Relaxed crystal structures

Na2MgHfO4 (P2/m), relaxed in r2SCAN:
{"group": "P2/m", "cell": {"a": 5.396, "b": 3.154, "c": 5.695, "beta": 108.44}, "sites": [["Na", "1a", 0, 0, 0], ["Na", "1e", 0.5, 0.5, 0], ["Mg", "1f", 0, 0.5, 0.5], ["Hf", "1g", 0.5, 0, 0.5], ["O", "2m", 0.2418, 0, 0.7017], ["O", "2n", 0.2728, 0.5, 0.2922]]}

Cs2Hf2O5 (C2/m), relaxed in r2SCAN:
{"group": "C2/m", "cell": {"a": 12.278, "b": 3.982, "c": 7.591, "beta": 99.89}, "sites": [["Cs", "4i", 0.393, 0, 0.6336], ["Hf", "4i", 0.1449, 0, 0.9136], ["O", "2a", 0, 0, 0], ["O", "4i", 0.1206, 0, 0.664], ["O", "4i", 0.3194, 0, 0.0134]]}

K2MgHfO4 (P2/m), relaxed in r2SCAN:
{"group": "P2/m", "cell": {"a": 5.523, "b": 3.21, "c": 6.391, "beta": 107.1}, "sites": [["K", "1a", 0, 0, 0], ["K", "1e", 0.5, 0.5, 0], ["Mg", "1f", 0, 0.5, 0.5], ["Hf", "1g", 0.5, 0, 0.5], ["O", "2m", 0.2364, 0, 0.6744], ["O", "2n", 0.2842, 0.5, 0.3179]]}
